Relaxed structures: Fm-3m BaSe(100) on Pnma Ba3GeO(010)

5 cells of BaSe(100) on 2 of Ba3GeO(010), with [01-3] along [101]; the film is strained by +2.7% and +1.6% in the plane and −0.5% along its normal. The learned potential PET-MAD placed the film on the substrate, for up to three pairs of terminations. DFT then relaxed up to 6 Å on each side of the interface, with the rest of the substrate held and the rest of the film rigid, and the same atoms of each slab alone.

The strained slab of Fm-3m BaSe(100) alone (30 Ba and 30 Se atoms), relaxed in r2SCAN+rVV10:
60
Lattice="7.5074 7.5859 0 -7.5074 7.5859 0 0 0 30.24" pbc="T T F"
Se -2.229 2.85 6.949
Se 2.276 4.367 6.949
Se -3.73 7.402 6.949
Se 0.774 8.919 6.949
Se -0.727 13.47 6.949
Ba 0.775 1.331 6.976
Ba -0.727 5.882 6.976
Ba 3.778 7.4 6.976
Ba -2.228 10.434 6.976
Ba 2.276 11.951 6.976
Se 0.773 1.337 10.183
Ba -2.228 2.853 10.177
Ba 2.276 4.37 10.177
Se -0.728 5.889 10.183
Ba -3.73 7.405 10.177
Se 3.776 7.406 10.183
Ba 0.775 8.922 10.177
Se -2.23 10.44 10.183
Se 2.275 11.958 10.183
Ba -0.727 13.473 10.177
Ba 0.775 1.338 13.477
Se -2.228 2.856 13.477
Se 2.277 4.373 13.477
Ba -0.726 5.89 13.477
Se -3.729 7.407 13.477
Ba 3.778 7.407 13.477
Se 0.775 8.924 13.477
Ba -2.228 10.441 13.477
Ba 2.277 11.959 13.477
Se -0.726 13.476 13.477
Se 0.775 1.338 16.764
Ba -2.228 2.856 16.764
Ba 2.277 4.373 16.764
Se -0.726 5.89 16.764
Ba -3.729 7.407 16.764
Se 3.778 7.407 16.764
Ba 0.775 8.924 16.764
Se -2.228 10.441 16.764
Se 2.277 11.959 16.764
Ba -0.726 13.476 16.764
Ba 0.77 1.342 20.065
Se -2.229 2.859 20.058
Se 2.275 4.376 20.058
Ba -0.732 5.894 20.065
Se -3.731 7.411 20.058
Ba 3.773 7.411 20.065
Se 0.774 8.928 20.058
Ba -2.233 10.445 20.065
Ba 2.271 11.963 20.065
Se -0.728 13.479 20.058
Se 0.771 1.34 23.291
Ba -2.232 2.856 23.264
Ba 2.272 4.373 23.264
Se -0.73 5.891 23.291
Ba -3.733 7.407 23.264
Se 3.774 7.408 23.291
Ba 0.771 8.925 23.264
Se -2.232 10.443 23.291
Se 2.273 11.96 23.291
Ba -0.731 13.476 23.264
